Relaxed structures: GaAs/In0.5Al0.25Ga0.25As0.3125P0.6875 on In0.5Al0.25Ga0.25As0.3125P0.6875(001)

Each layer is strained to the substrate's lattice, and an alloy is one quasirandom cell.

Bulk GaAs, strained in its (001) plane (GaAs), relaxed in r2SCAN+rVV10:
{"group": "I-4m2", "cell": {"a": 4.052, "c": 5.577}, "sites": [["As", "2b", 0, 0, 0.5], ["Ga", "2d", 0, 0.5, 0.75]]}

Bulk In0.5Al0.25Ga0.25As0.3125P0.6875, strained in its (001) plane (4 Al, 5 As, 4 Ga, 8 In and 11 P atoms), relaxed in r2SCAN+rVV10:
32
Lattice="8.1049 0 0 0 8.1049 0 0 0 11.4383" pbc="T T T"
In 4.086 4.13 0.714
In 8.061 4.099 0.747
Ga 4.045 8.029 0.661
In 0.008 8.062 0.689
P 2.142 8.091 2.063
P 2.03 4.055 2.186
As 5.965 7.982 2.176
P 6.065 4.169 2.297
In 2.075 1.984 3.639
In 6.045 2.033 3.659
In 2.065 6.111 3.654
Al 6.047 6.063 3.684
P 7.999 6.183 5.012
P 0.006 1.935 5.12
P 4.163 6.068 5.121
P 4.059 2.039 5.222
Ga 4.126 8.082 6.439
Al 8.026 8.077 6.431
Ga 4.085 4.081 6.482
In 8.077 4.094 6.488
As 2.028 7.989 7.721
P 2.147 4.169 7.826
P 6.068 8.095 7.832
P 5.96 4.058 7.936
In 2.06 2.038 9.192
Ga 6.028 1.995 9.174
Al 2.112 6.066 9.223
Al 6 6.106 9.206
As 0.002 6.058 10.477
As 7.99 2.046 10.606
P 4.057 6.171 10.61
As 4.152 1.939 10.727

A superlattice of the two layers (5 Al, 30 As, 29 Ga, 14 In and 18 P atoms), relaxed in r2SCAN:
96
Lattice="8.1049 0 0 0 8.1049 0 0 0 33.8901" pbc="T T T"
Ga 8.102 4.056 0.707
Ga 8.091 8.091 0.725
Ga 4.058 4.061 0.752
Ga 4.066 8.086 0.752
As 6.09 4.048 2.127
As 2.017 4.066 2.113
As 2.02 8.085 2.111
As 6.085 8.103 2.141
Ga 2.022 2.022 3.486
Ga 6.083 2.026 3.519
Ga 2.021 6.077 3.518
Ga 6.085 6.073 3.517
As 0.008 2.024 4.898
As 4.045 2.025 4.891
As 0.001 6.077 4.909
As 4.053 6.076 4.899
Ga 0.002 0.001 6.29
Ga 4.051 0 6.287
Ga 0.002 4.049 6.289
Ga 4.05 4.049 6.286
As 2.025 -0.001 7.68
As 6.08 0.001 7.676
As 2.026 4.052 7.677
As 6.078 4.051 7.673
Ga 2.024 2.028 9.065
Ga 6.08 2.028 9.063
Ga 2.024 6.076 9.067
Ga 6.08 6.077 9.065
As 4.053 2.027 10.443
As 4.052 6.079 10.448
As 8.103 2.035 10.457
As -0.001 6.073 10.463
Ga 0 0.005 11.836
Ga 4.049 0.004 11.831
Ga 4.053 4.05 11.831
Ga 8.102 4.05 11.868
As 2.027 0.011 13.222
As 6.073 0.005 13.213
As 2.046 4.046 13.237
As 6.055 4.052 13.244
Ga 2.041 2.023 14.64
Ga 6.057 2.013 14.623
Ga 2.041 6.087 14.602
Ga 6.057 6.096 14.614
As 0.002 6.073 15.939
As 8.092 2.044 15.973
As 4.042 6.155 16.02
As 4.058 1.958 16.054
In 0.021 8.096 17.545
Ga 4.023 8.094 17.506
In 4.06 4.073 17.585
In 8.086 4.076 17.587
P 2.141 0.005 18.927
As 5.96 8.016 19
P 2.021 4.049 19.062
P 6.073 4.152 19.118
In 2.068 1.986 20.509
In 6.053 2.04 20.51
In 2.067 6.12 20.496
Al 6.046 6.067 20.485
P 7.989 6.188 21.83
P 4.174 6.071 21.94
P 0.001 1.938 21.976
P 4.065 2.043 22.062
Ga 4.09 4.089 23.307
In 8.076 4.108 23.317
Ga 4.131 8.08 23.26
Al 8.024 8.072 23.259
As 2.031 7.985 24.536
P 2.151 4.172 24.646
P 6.069 8.092 24.652
P 5.959 4.061 24.759
In 2.066 2.035 26.006
Ga 6.031 1.992 25.985
Al 2.118 6.067 26.036
Al 5.999 6.108 26.017
As 0.002 6.058 27.272
As 7.991 2.045 27.408
P 4.063 6.176 27.417
As 4.161 1.93 27.54
In 4.099 4.132 28.942
Ga 4.053 8.022 28.918
In 0.006 8.057 28.917
In 8.05 4.103 28.975
P 2.131 8.083 30.294
P 2.031 4.055 30.381
As 5.986 7.966 30.431
P 6.066 4.176 30.537
In 2.061 1.996 31.834
In 6.056 2.032 31.88
In 2.047 6.091 31.862
Al 6.063 6.052 31.95
P 0.016 2.009 33.342
P 4.132 6.072 33.332
P 8.03 6.087 33.291
P 4.045 2.021 33.399
